Relaxed structures from a DFT study of one Co atom on free-standing pristine graphene, at 6% biaxial tension

They can include metastable forms and reference structures, such as a clean host or a free molecule. Learned potentials proposed many of the starting structures, and made any amorphous part.

A slab (C72Co, net moment 3 μB), relaxed in r2SCAN+rVV10:
73
Lattice="15.6122 0 0 -7.8061 13.5206 0 0 0 14" pbc="T T F"
C 1.318 0.765 6.289
C 3.911 0.758 6.32
C 6.508 0.751 6.32
C 9.102 0.752 6.32
C 11.699 0.758 6.32
C 14.296 0.759 6.283
C 0.002 1.524 6.287
C 2.626 1.518 6.315
C 5.207 1.505 6.32
C 7.804 1.503 6.32
C 10.401 1.506 6.319
C 12.984 1.517 6.32
C -0.001 3.034 6.315
C 2.611 3.013 6.316
C 5.206 3.008 6.32
C 7.804 3.007 6.32
C 10.403 3.007 6.32
C 12.999 3.009 6.321
C -1.301 3.767 6.32
C 1.302 3.769 6.316
C 3.906 3.761 6.319
C 6.505 3.758 6.32
C 9.102 3.758 6.32
C 11.702 3.76 6.319
C -1.302 5.264 6.32
C 1.302 5.265 6.319
C 3.904 5.263 6.32
C 6.505 5.258 6.32
C 9.104 5.258 6.32
C 11.706 5.261 6.32
C -2.605 6.013 6.32
C -0.001 6.014 6.32
C 2.603 6.014 6.32
C 5.202 6.01 6.32
C 7.804 6.007 6.32
C 10.406 6.01 6.321
C -2.603 7.511 6.321
C 0 7.514 6.32
C 2.601 7.511 6.32
C 5.2 7.508 6.32
C 7.804 7.507 6.32
C 10.409 7.508 6.32
C -3.902 8.26 6.32
C -1.3 8.264 6.32
C 1.299 8.264 6.32
C 3.9 8.259 6.32
C 6.502 8.257 6.319
C 9.106 8.257 6.32
C -3.898 9.761 6.319
C -1.298 9.763 6.32
C 1.299 9.763 6.32
C 3.897 9.76 6.319
C 6.502 9.752 6.316
C 9.104 9.754 6.32
C -5.196 10.513 6.32
C -2.6 10.514 6.319
C -0.001 10.515 6.32
C 2.598 10.514 6.32
C 5.192 10.508 6.317
C 7.804 10.487 6.315
C -5.18 12.004 6.32
C -2.597 12.015 6.319
C -0.001 12.018 6.32
C 2.596 12.016 6.32
C 5.178 12.003 6.315
C 7.802 11.997 6.286
C -6.493 12.762 6.283
C -3.896 12.763 6.32
C -1.299 12.769 6.32
C 1.296 12.77 6.32
C 3.892 12.763 6.32
C 6.486 12.756 6.289
Co -0.001 0.001 7.717

A slab (C72Co, net moment 1 μB), relaxed in r2SCAN+rVV10:
73
Lattice="15.6122 0 0 -7.8061 13.5206 0 0 0 14" pbc="T T F"
C 1.323 0.737 0.015
C 11.7 0.75 0.001
C 14.285 0.737 0.011
C 3.909 0.75 0.001
C 6.505 0.751 0.001
C 9.103 0.751 0.001
C -0.003 1.503 0.049
C 2.612 1.501 0.003
C 5.207 1.503 0.001
C 7.804 1.503 0.001
C 10.401 1.503 0.001
C 12.997 1.5 0.003
C -0.002 3.033 0.012
C 2.607 3.009 0.003
C 5.205 3.005 0.001
C 7.805 3.005 0.001
C 10.403 3.005 0.002
C 13.002 3.009 0.003
C -1.307 3.767 0.003
C 1.302 3.767 0.003
C 3.902 3.756 0.002
C 6.503 3.756 0.001
C 9.105 3.756 0.002
C 11.707 3.756 0.002
C -1.305 5.266 0.001
C 1.302 5.266 0.001
C 3.903 5.261 0.001
C 6.504 5.259 0.002
C 9.105 5.259 0.002
C 11.706 5.261 0.002
C -2.607 6.014 0.001
C -0.002 6.014 0.002
C 2.603 6.014 0.001
C 5.202 6.01 0.001
C 7.804 6.009 0.002
C 10.406 6.01 0.002
C -2.605 7.513 0.001
C -0.002 7.515 0.002
C 2.601 7.513 0.001
C 5.202 7.512 0.001
C 7.804 7.511 0.002
C 10.407 7.512 0.001
C -3.905 8.263 0.001
C -1.303 8.264 0.002
C 1.299 8.264 0.002
C 3.901 8.263 0.001
C 6.503 8.262 0.001
C 9.105 8.262 0.001
C -3.904 9.763 0.001
C -1.303 9.765 0.002
C 1.299 9.765 0.002
C 3.9 9.764 0.001
C 6.502 9.762 0.001
C 9.107 9.762 0.001
C -5.204 10.512 0.001
C -2.603 10.516 0.002
C -0.002 10.516 0.002
C 2.599 10.516 0.002
C 5.2 10.512 0.001
C 7.804 10.516 0.002
C -5.201 12.012 0.001
C -2.602 12.017 0.002
C -0.002 12.018 0.002
C 2.598 12.017 0.002
C 5.197 12.013 0.001
C 7.804 12.01 0.003
C -6.499 12.76 0.003
C -3.901 12.767 0.002
C -1.302 12.769 0.002
C 1.298 12.769 0.002
C 3.897 12.767 0.002
C 6.495 12.761 0.003
Co 0.042 1.49 2.012

A slab (C72Co, net moment 3 μB), relaxed in r2SCAN+rVV10:
73
Lattice="15.6122 0 0 -7.8061 13.5206 0 0 0 14" pbc="T T F"
C 1.287 0.714 6.288
C 3.918 0.721 6.32
C 6.501 0.733 6.319
C 9.098 0.736 6.32
C 11.694 0.733 6.32
C 14.276 0.721 6.315
C -0.028 1.473 6.288
C 2.605 1.479 6.283
C 5.202 1.48 6.32
C 7.8 1.486 6.32
C 10.394 1.487 6.32
C 12.991 1.48 6.32
C -0.024 2.997 6.283
C 2.609 3.003 6.288
C 5.203 2.996 6.32
C 7.8 2.989 6.32
C 10.394 2.99 6.32
C 12.992 2.996 6.32
C 6.5 3.743 6.32
C 9.096 3.741 6.32
C 11.693 3.744 6.319
C -1.336 3.755 6.32
C 1.294 3.763 6.288
C 3.918 3.756 6.315
C -1.321 5.247 6.32
C 6.498 5.245 6.32
C 9.096 5.245 6.32
C 11.696 5.245 6.319
C 1.291 5.272 6.315
C 3.903 5.251 6.316
C -2.618 5.998 6.319
C -0.009 6.005 6.32
C 2.594 6.007 6.316
C 5.198 5.999 6.319
C 7.797 5.996 6.32
C 10.394 5.996 6.32
C -2.614 7.499 6.32
C -0.01 7.502 6.32
C 2.594 7.502 6.319
C 5.196 7.5 6.32
C 7.797 7.496 6.32
C 10.396 7.496 6.32
C -3.914 8.248 6.32
C 6.494 8.248 6.32
C 9.096 8.245 6.32
C -1.313 8.251 6.32
C 1.292 8.251 6.32
C 3.896 8.251 6.32
C -3.911 9.746 6.32
C -1.311 9.749 6.32
C 3.894 9.749 6.32
C 6.492 9.745 6.32
C 9.096 9.745 6.32
C 1.292 9.751 6.32
C -5.214 10.495 6.32
C -2.61 10.498 6.32
C -0.008 10.501 6.32
C 2.591 10.501 6.32
C 5.192 10.496 6.32
C 7.794 10.494 6.319
C -5.216 11.992 6.32
C -2.606 11.999 6.319
C -0.006 12.001 6.32
C 2.591 12.001 6.32
C 5.189 11.998 6.319
C 7.794 11.99 6.316
C -6.516 12.725 6.315
C 6.484 12.746 6.316
C -3.904 12.75 6.32
C -1.308 12.752 6.319
C 1.291 12.752 6.32
C 3.89 12.751 6.32
Co 1.291 2.238 7.717

A slab (C72Co, net moment 3 μB), relaxed in r2SCAN+rVV10:
73
Lattice="15.6122 0 0 -7.8061 13.5206 0 0 0 14" pbc="T T F"
Co 0.009 0.022 0.001
C 1.747 0.654 0.001
C 4.06 0.765 0
C 6.573 0.754 0
C 9.104 0.753 0.001
C 11.637 0.778 0.002
C 14.163 1.183 0.002
C 5.303 1.512 0
C 7.83 1.509 0.001
C 10.373 1.517 0.002
C 2.801 1.56 0
C 12.85 1.648 0.002
C -0.309 1.842 0.001
C 5.246 3.011 0
C 7.811 3.011 0.001
C 10.375 3.042 0.002
C 2.655 3.05 0.001
C 12.912 3.133 0.002
C -0.052 3.208 0.002
C 1.312 3.826 0.001
C 3.925 3.774 0.001
C 6.519 3.756 0.001
C 9.093 3.774 0.001
C 11.643 3.84 0.002
C -1.369 3.9 0.002
C 6.502 5.248 0.001
C 1.304 5.288 0.001
C 3.902 5.258 0.001
C 9.094 5.265 0.001
C 11.668 5.317 0.002
C -1.344 5.351 0.002
C 2.6 6.009 0.001
C 5.193 5.981 0.001
C 7.793 5.997 0.001
C 10.385 6.031 0.001
C -2.636 6.071 0.002
C -0.017 6.05 0.001
C -2.61 7.537 0.001
C -0.009 7.525 0.001
C 2.581 7.49 0.001
C 5.17 7.45 0.001
C 7.786 7.47 0.001
C 10.406 7.512 0.001
C 3.865 8.204 0.001
C 6.461 8.171 0.001
C 9.11 8.233 0.001
C -3.902 8.263 0.001
C -1.3 8.272 0.001
C 1.292 8.256 0.001
C 6.434 9.622 0.002
C -3.875 9.743 0.001
C 1.295 9.749 0.001
C 3.844 9.682 0.002
C 9.12 9.694 0.001
C -1.28 9.764 0.001
C 7.758 10.32 0.001
C 5.114 10.383 0.002
C -5.147 10.468 0.001
C -2.555 10.508 0
C 0.01 10.51 0.001
C 2.574 10.479 0.002
C 7.501 11.681 0.002
C 5.057 11.88 0.002
C -5.001 11.954 0
C -2.499 12.004 0
C 0.029 12.011 0.001
C 2.574 12.007 0.002
C 6.364 12.337 0.002
C -3.745 12.75 0
C 3.834 12.747 0.002
C -1.232 12.764 0
C 1.301 12.769 0.001
C -6.06 12.857 0.001
